Relaxed structures: amorphous Al68B11Ge11Y10 oxide

A learned potential made each cell by melting and quenching, and DFT then relaxed it at 0 K.

A cell of the glass, with its volume free (Al26B4Ge4O59Y4), relaxed in r2SCAN+rVV10:
97
Lattice="10.2034 0 0 0 10.2034 0 0 0 10.2034" pbc="T T T"
Al 1.514 1.677 0.026
Ge 3.838 7.724 0.017
Y 8.309 3.993 0.081
O 3.305 1.023 0.186
O 5.924 9.582 0.172
O 5.326 6.834 0.343
Al 10.202 9.288 0.323
B 8.654 1.312 0.383
O 7.463 1.977 0.565
O 8.734 10.17 0.575
Al 2.659 4.701 0.721
O 1.185 0.2 0.981
O 1.824 3.102 1.036
O 6.268 4.711 1.06
O 0.31 7.783 1.147
O 3.289 8.436 1.495
O 0.984 5.329 1.565
Al 2.926 10.188 1.577
Al 6.416 6.408 1.788
Ge 6.164 9.488 1.88
O 4.753 2.567 1.971
O 8.188 6.354 2.044
O 9.076 3.801 2.126
Al 9.96 6.488 2.113
O 3.699 5.081 2.177
Al 0.65 3.596 2.284
O 4.679 0.067 2.535
Al 5.4 4.104 2.557
O 6.026 7.948 2.681
O 7.12 0.377 2.897
O 0.115 2.009 3.1
Al 5.518 1.577 3.23
O 2.351 10.126 3.319
O 6.674 2.938 3.437
O 6.262 5.506 3.428
Al 8.448 2.823 3.547
Al 2.887 5.161 3.744
O 9.735 9.519 3.675
Ge 0.808 0.562 3.801
O 1.424 4.172 3.862
Al 8.107 5.788 3.908
O 9.761 6.666 3.878
Y 3.884 8.486 4.047
Al 7.964 10.072 4.424
O 2.581 6.732 4.487
O 8.848 4.268 4.588
O 4.286 4.451 4.57
O 4.596 1.659 4.784
Al 9.915 8.131 4.84
O 8.523 1.493 4.869
Al 0.278 4.544 5.174
Al 5.757 5.542 5.201
O 6.256 9.696 5.186
O 7.389 6.397 5.422
O 0.973 0.802 5.549
O 5.088 7.204 5.552
O 8.425 8.719 5.552
Al 4.509 3.146 5.81
O 1.17 8.185 5.792
B 1.834 6.826 5.898
Al 6.803 8.024 5.929
Al 5.037 0.445 6.053
O 0.878 5.824 6.086
Al 9.706 1.654 6.2
O 6.043 4.059 6.17
O 3.784 9.415 6.24
O 0.387 3.203 6.386
O 3.202 3.747 6.908
O 2.771 6.805 7.014
O 5.262 1.81 7.164
Al 4.429 7.667 7.275
O 8.268 2.294 7.356
Al 6.637 2.962 7.369
Y 1.755 9.627 7.4
O 9.567 0.414 7.504
Ge 1.659 3.211 7.614
O 6.165 8.33 7.573
B 8.378 0.966 7.876
O 4.8 6.027 8.082
Al 3.177 5.306 8.18
O 7.301 0.43 8.426
O 1.714 1.646 8.385
O 1.575 4.549 8.701
O 3.741 8.609 8.729
O 6.372 3.589 8.938
Al 6.941 9.033 9.001
O 0.821 8.575 9.062
O 7.359 5.811 9.185
B 8.4 6.659 9.303
O 8.294 8.009 9.394
Al 5.636 5.223 9.491
O 9.619 6.005 9.483
O 3.975 4.277 9.717
Al 0.858 6.957 9.813
O 2.58 6.409 9.912
Y 5.188 2.058 10.102
O 9.755 2.072 10.116

A cell of the glass, with its volume free (Al27B5Ge4O62Y4), relaxed in r2SCAN+rVV10:
102
Lattice="10.3366 0 0 0 10.3366 0 0 0 10.3366" pbc="T T T"
O 8.829 1.508 0.146
Al 7.7 0.058 0.468
Al 2.284 1.135 0.497
O 6.319 1.443 0.582
Al 4.097 3.622 0.636
O 0.741 6.315 0.631
Al 3.023 8.553 0.718
O 3.618 10.198 0.67
O 0.752 3.519 0.936
O 5.665 4.392 0.921
Al 9.365 2.983 1.213
O 6.311 9.527 1.312
Al 0.406 9.885 1.338
Al 5.052 0.567 1.448
O 4.27 7.415 1.496
O 3.619 2.167 1.623
O 9.001 9.755 1.619
Al 6.045 7.843 1.693
O 1.543 8.55 1.661
O 8.319 4.473 1.82
O 3.084 4.733 1.858
O 1.242 0.971 1.958
Al 0.906 7.031 2.296
Al 1.489 4.166 2.37
O 7.167 6.552 2.373
Al 6.507 4.548 2.454
Al 3.858 6.1 2.642
O 9.572 7.532 2.763
O 9.404 2.219 2.868
Ge 8.921 5.85 2.901
O 0.357 5.375 2.995
O 4.899 0.696 3.225
Al 8.806 9.268 3.336
O 2.447 6.869 3.429
Al 3.519 1.879 3.508
O 5.279 5.48 3.483
O 5.767 8.28 3.504
Al 0.744 1.312 3.632
O 1.699 3.007 3.634
O 6.638 3.21 3.589
O 7.582 0.314 3.8
Al 7.944 2.076 3.895
O 0.066 9.845 3.876
Al 5.967 9.939 4.089
Al 6.681 6.861 4.223
O 2.451 0.743 4.39
O 8.149 5.645 4.502
O 7.992 8.242 4.699
O 3.857 3.077 4.756
Ge 2.294 6.916 5.249
O 0.226 1.658 5.302
Al 2.113 3.645 5.374
O 8.523 2.729 5.492
B 9.922 2.809 5.534
Y 5.475 4.205 5.534
O 0.621 7.448 5.472
Al 0.373 9.237 5.518
O 2.676 5.291 5.635
O 0.213 4.014 5.696
O 5.811 6.562 5.727
O 5.697 9.683 5.837
O 3.398 8.024 5.965
B 8.314 8.501 6.027
Al 2.339 0.918 6.144
Al 5.098 8.034 6.307
O 9.127 9.55 6.3
O 6.217 2.124 6.397
Y 9.32 5.672 6.607
O 1.314 10.008 6.732
O 2.105 2.568 6.791
O 8.017 7.605 7.007
Al 5.504 0.654 7.056
O 3.785 0.866 7.212
Al 7.692 2.715 7.151
O 7.616 4.507 7.296
O 4.136 3.926 7.503
O 5.714 8.18 7.992
O 9.039 1.91 8.055
Al 3.366 2.365 8.116
O 0.301 7.991 8.393
Y 10.131 10.175 8.374
B 4.016 4.751 8.549
O 0.573 5.141 8.488
O 5.988 0.586 8.714
O 5.021 5.682 8.7
Al 7.545 7.954 8.753
O 7.061 2.679 9.034
B 8.574 2.382 9.34
O 8.608 6.509 9.265
Ge 4.84 7.352 9.273
O 2.065 2.286 9.418
Ge 0.095 6.636 9.391
O 8.206 9.426 9.375
B 5.954 1.75 9.519
O 4.647 2.466 9.532
O 3.224 7.849 9.461
Al 1.288 3.929 9.596
O 3.101 4.58 9.598
Y 7.189 4.859 9.602
O 9.073 3.655 9.81
O 1.086 10.265 10.093
O 6.365 7.297 10.218

A cell of the glass, with its volume free (Al26B4Ge5O61Y4), relaxed in r2SCAN+rVV10:
100
Lattice="10.4696 0 0 0 10.4696 0 0 0 10.4696" pbc="T T T"
Al 9.47 5.409 0.33
O 9.547 7.395 0.318
O 0.773 5.553 0.405
Al 1.183 7.253 0.43
O 5.179 8.563 0.41
O 6.751 3.177 0.545
B 6.664 5.912 0.454
Ge 2.781 1.491 0.629
O 10.219 1.097 0.791
O 1.739 2.904 0.782
O 4.436 1.884 1.148
O 7.807 5.456 1.095
Al 3.756 5.708 1.09
O 5.517 5.851 1.165
O 2.113 10.396 1.177
O 9.552 3.851 1.334
O 2.809 7.221 1.296
Al 0.216 2.608 1.619
Al 7.852 3.578 1.808
O 0.717 8.493 1.773
O 7.508 8.103 1.893
Al 9.323 8.146 2.021
Ge 5.838 8.796 1.989
Al 0.492 10.453 2.202
Al 2.462 8.755 2.39
O 6.32 0.017 2.528
O 4.102 9.517 2.641
O 8.162 2.045 2.738
O 3.489 4.8 2.709
O 9.309 9.84 2.662
O 0.525 1.665 3.043
Al 7.962 0.375 3.08
O 3.203 1.546 3.215
O 9.409 6.884 3.297
Al 4.77 0.673 3.39
O 7.458 4.231 3.419
Y 7.265 6.314 3.439
O 5.543 7.664 3.39
Al 3.697 3.222 3.64
O 1.583 9.93 3.776
Al 2.821 5.95 3.927
O 2.832 7.682 3.866
O 5.328 2.459 4.056
Al 1.759 1.48 4.284
Al 4.325 8.572 4.277
Al 7.808 2.774 4.381
O 1.289 5.49 4.588
Al 10.353 6.527 4.734
O 7.72 0.697 4.805
O 2.374 3.164 4.84
O 4.827 10.168 4.911
O 9.385 2.901 5.242
O 3.804 5.368 5.339
B 5.585 2.644 5.519
Al 1.177 9.462 5.516
O 0.191 7.989 5.591
O 9.382 5.309 5.713
O 6.766 6.255 5.685
O 1.018 0.82 5.79
O 6.839 3.028 5.838
B 9.899 4.04 5.785
O 4.614 7.967 5.926
B 7.841 0.454 6.148
Al 2.107 4.488 6.139
Ge 5.089 6.295 6.192
O 4.581 2.44 6.318
O 0.471 3.66 6.617
Al 10.345 1.833 6.697
Al 5.053 9.667 6.666
O 8.963 0.713 6.842
O 6.766 10.408 6.916
O 1.952 8.897 7.007
O 3.845 0.261 7.338
O 1.62 5.83 7.313
Al 0.953 7.465 7.511
O 2.879 3.621 7.678
Y 8.087 5.776 7.67
Al 3.794 1.944 7.826
O 5.223 5.571 7.757
O 9.595 7.346 7.926
O 5.084 8.663 8.224
O 0.26 2.064 8.471
Al 4.185 4.479 8.616
Al 7.181 0.141 8.684
O 4.968 2.925 8.928
Y 3.005 9.456 8.903
Y 1.133 4.285 9.063
O 9.337 4.82 9.114
O 7.653 8.977 9.2
O 10.317 9.803 9.222
O 1.518 7.778 9.269
Al 9.329 8.383 9.302
O 2.879 1.234 9.361
O 8.192 1.344 9.378
Ge 9.866 0.971 9.538
Al 6.111 8.126 9.492
O 5.754 0.509 9.61
O 6.808 6.483 9.66
O 3.347 5.016 10.014
Ge 5.664 2.079 10.331

A cell of the glass, with its volume free (Al26B4Ge4O59Y4), relaxed in r2SCAN+rVV10:
97
Lattice="10.3617 0 0 0 10.3617 0 0 0 10.3617" pbc="T T T"
Al 1.634 2.905 0.055
Y 7.379 5.807 0.075
O 3.264 2.046 0.205
Al 4.143 3.728 0.511
O 9.205 9.951 0.482
O 2.646 7.177 0.561
Al 0.081 8.713 0.557
B 2.769 8.701 0.63
O 0.659 1.689 0.78
O 2.247 4.377 0.761
B 8.727 3.408 0.934
O 5.568 7.011 0.876
O 6.409 9.702 0.868
Al 1.233 5.912 0.952
O 1.622 9.41 1.061
O 8.542 2.168 1.467
O 8.444 4.598 1.576
O 0.124 7.326 1.616
O 3.801 9.09 1.68
Ge 5.464 8.54 1.781
Y 6.128 1.81 1.888
O 4.793 3.916 2.109
Y 2.192 0.694 2.402
O 1.194 5.534 2.876
O 4.278 1.304 3.01
O 7.199 0.546 3.226
O 0.214 0.12 3.331
Al 0.144 6.933 3.322
O 7.117 3.226 3.39
O 6.067 8.331 3.416
Al 5.686 4.296 3.527
Al 8.28 4.637 3.502
Y 9.012 1.591 3.58
O 2.177 2.857 3.649
O 6.661 5.709 3.58
O 9.831 3.675 3.8
O 8.982 6.265 3.819
Ge 1.13 4.196 4.07
Al 3.742 2.317 4.326
Al 7.461 7.101 4.325
Al 6.865 9.681 4.305
O 0.838 7.929 4.525
O 8.251 8.671 4.705
Ge 0.74 9.615 4.793
O 2.366 10.324 4.755
O 4.759 3.693 4.86
O 1.574 5.062 5.538
O 8.609 2.016 5.708
O 7.963 4.381 5.748
O 3.928 1.661 5.944
O 6.597 9.959 5.974
O 7.059 7.025 6.106
O 10.108 10.235 6.125
O 1.05 2.265 6.214
B 8.526 3.26 6.277
Al 2.932 0.21 6.457
Al 4.957 3.152 6.585
Al 7.777 8.638 6.583
B 1.438 5.776 6.72
Al 9.958 1.553 6.885
Al 7.235 5.502 6.923
O 1.828 9.145 7.126
O 4.242 9.515 7.086
O 5.657 4.824 7.22
O 2.597 6.396 7.238
O 6.157 2.055 7.347
Al 5.742 0.04 7.45
O 3.492 3.777 7.448
O 9.262 8.176 7.403
Al 2.111 2.721 7.48
O 9.205 3.238 7.479
O 0.274 5.753 7.454
Al 0.193 9.393 7.802
Al 4.089 5.423 7.898
Al 3.203 8.266 7.882
O 2.597 1.125 8.061
O 7.01 9.285 8.237
O 8.251 5.615 8.405
O 10.058 0.687 8.485
O 4.463 7.155 8.525
Al 9.979 4.384 8.672
Al 9.686 6.969 8.685
O 1.141 3.383 8.805
O 5.185 0.657 9.114
Al 6.352 1.99 9.089
O 0.44 8.291 9.257
Al 3.502 0.605 9.434
O 7.704 1.033 9.652
O 4.313 5.047 9.708
O 3.196 9.191 9.655
Ge 7.655 9.497 9.918
O 9.146 3.331 9.989
O 10.339 5.696 9.953
O 8.232 7.726 10.062
Al 9.463 1.313 10.206
Al 4.178 6.702 10.191
O 5.895 3.111 10.32

A cell of the glass, with its volume free (Al26B4Ge4O59Y4), relaxed in r2SCAN+rVV10:
97
Lattice="10.3197 0 0 0 10.3197 0 0 0 10.3197" pbc="T T T"
Al 5.779 0.195 0.003
O 8.255 3.842 0.008
O 4.094 4.438 0.213
O 4.201 9.74 0.269
Al 0.607 5.64 0.411
O 2.08 6.623 0.724
O 6.759 9.042 0.704
Al 4.3 2.841 0.879
O 7.467 6.462 0.896
O 1.378 9.684 0.923
O 2.841 1.82 1.094
O 0.12 1.777 1.184
Al 9.284 3.096 1.185
Al 2.961 0.061 1.302
Y 5.43 5.655 1.449
O 6.501 0.756 1.594
O 9.746 6.582 1.648
O 0.32 4.22 1.664
B 8.423 6.086 1.786
Ge 1.526 2.805 1.98
B 2.599 6.897 1.968
O 3.934 7.334 1.999
B 6.988 9.606 1.992
O 5.571 3.263 2.085
O 2.943 3.835 2.44
O 8.323 9.763 2.508
Ge 6.733 2.086 2.704
O 8.378 2.751 2.697
Y 0.081 10.292 2.659
O 8.08 5.252 2.772
O 3.222 9.898 2.94
O 6.127 9.046 3.039
O 1.876 6.767 3.086
Al 4.409 8.681 3.158
Al 0.153 6.732 3.299
O 1.169 1.915 3.476
O 5.003 5.43 3.682
Al 3.7 4.252 3.931
O 10.123 8.265 4.039
Al 8.715 4.21 4.117
O 6.39 1.441 4.271
O 10.079 5.472 4.494
Y 7.907 9.005 4.624
O 7.202 7.014 4.72
O 4.355 7.864 4.778
O 10.176 0.172 4.974
O 2.475 4.738 5.036
Ge 5.616 6.477 4.996
Al 0.519 1.793 5.104
O 7.268 3.851 5.108
O 9.544 2.962 5.241
O 4.229 3.123 5.195
Al 5.894 2.727 5.366
Al 0.543 8.888 5.639
Al 1.118 5.596 5.653
O 1.585 7.263 5.966
O 2.205 9.611 6.013
Al 3.177 8.119 6.113
O 1.852 1.974 6.252
Al 2.733 3.531 6.371
Al 8.2 2.858 6.477
O 5.19 5.834 6.505
O 6.982 9.552 6.482
O 9.575 8.566 6.865
O 6.476 2.427 6.989
O 1.193 4.538 7.038
Al 2.671 0.63 7.114
O 4.418 0.976 7.225
O 8.76 1.299 7.298
Al 5.49 9.893 7.343
O 4.28 8.57 7.446
O 8.738 4.132 7.612
O 3.568 3.387 7.938
Al 8.185 9.795 7.899
Al 5.149 2.515 8.217
Al 5.334 6.001 8.26
B 9.646 1.44 8.366
Al 0.154 4.214 8.398
O 3.498 6.103 8.411
Al 9.79 7.556 8.407
O 7.218 6.314 8.495
O 2.188 0.199 8.699
O 0.06 2.48 8.69
O 5.921 4.235 8.711
O 6.52 10.233 8.749
Ge 7.642 4.657 8.894
O 0.969 8.191 9.028
O 9.622 0.24 9.067
Al 3.045 4.606 9.136
O 8.398 8.391 9.06
O 9.899 5.885 9.157
Y 3.239 8.036 9.475
Al 0.855 9.877 9.557
O 1.429 4.398 9.702
O 5.343 7.059 9.817
O 5.15 1.897 9.913
Al 7.065 7.651 9.929

A cell of the glass, with its volume free (Al27B4Ge5O61Y3), relaxed in r2SCAN+rVV10:
100
Lattice="10.4613 0 0 0 10.4613 0 0 0 10.4613" pbc="T T T"
O 1.202 8.687 0.023
O 2.7 4.477 0.197
O 0.18 5.627 0.177
Al 7.315 9.825 0.5
O 8.906 9.167 0.892
Al 6.722 5.52 1.073
O 3.103 10.234 1.13
O 0.591 0.745 1.166
Al 1.599 3.551 1.227
Al 4.337 8.951 1.213
O 7.448 0.938 1.291
O 8.466 5.921 1.259
O 3.111 7.551 1.348
O 6.115 8.839 1.285
Al 6.274 2.223 1.382
O 2.744 2.329 1.843
O 7.001 3.813 1.777
Ge 1.52 8.13 1.927
Al 9.981 5.562 2.1
Al 1.981 0.579 2.349
O 5.995 6.473 2.404
O 0.496 4.092 2.473
O 0.484 6.923 2.525
Y 9.375 0.336 2.571
O 5.036 2.146 2.59
B 3.771 2.536 2.85
O 1.193 9.474 2.91
Al 6.338 8.209 3.007
O 4.681 8.927 3.244
Al 7.656 3.774 3.437
O 8.781 2.425 3.496
O 7.563 9.379 3.501
O 0.829 1.483 3.552
O 8.888 5.082 3.724
Al 10.432 3.012 3.806
O 3.061 0.558 3.921
O 3.349 3.125 3.99
Al 5.637 5.914 4.03
O 6.298 4.348 4.429
Ge 4.266 9.968 4.586
O 9.414 10.035 4.644
O 6.461 7.303 4.7
B 8.13 9.555 4.737
O 4.114 5.926 4.793
Al 1.951 1.624 5.026
O 5.539 0.57 5.211
O 0.807 3.176 5.337
Al 8.896 5.414 5.457
B 3.012 6.183 5.598
O 2.303 7.298 5.697
Y 4.471 3.719 5.752
O 0.045 5.769 5.931
O 1.396 0.108 5.988
O 7.63 9.308 5.975
O 3.86 9.212 6.117
O 8.48 3.88 6.245
Al 10.175 10.159 6.2
O 2.734 5.012 6.324
Al 6.99 7.744 6.322
O 3.074 2.034 6.357
B 5.501 0.989 6.494
Al 1.083 4.485 6.544
Al 2.038 8.868 6.486
O 8.357 6.678 6.626
O 5.891 2.271 6.804
O 0.208 8.58 6.843
O 9.133 0.916 6.928
Al 10.12 6.968 7.321
O 5.138 0.342 7.716
O 6.261 4.82 7.748
O 5.83 7.758 7.658
Ge 7.796 3.937 7.806
Al 2.492 2.248 7.965
O 1.089 3.34 7.976
Al 4.5 9.014 7.955
O 0.856 5.819 8.199
O 2.623 8.866 8.207
Ge 8.373 0.741 8.43
O 3.99 3.044 8.515
Al 5.525 1.972 8.602
O 7.506 2.346 8.703
O 4.018 6.272 8.661
Ge 5.73 6.191 8.844
O 8.944 4.696 8.949
O 9.511 7.606 9.024
O 2.107 0.976 9.183
O 7.262 10.137 9.205
O 9.889 0.249 9.315
Al 0.293 4.41 9.252
Y 2.28 6.632 9.741
O 4.366 9.134 9.8
Al 2.673 9.817 9.831
O 7.099 6.612 9.892
Al 8.903 6.244 10.022
Al 9.965 9.001 10
Al 0.601 1.352 10.055
Al 4.225 3.777 10.125
O 5.336 2.304 10.347
O 0.441 3.033 10.398
O 5.431 4.993 10.401
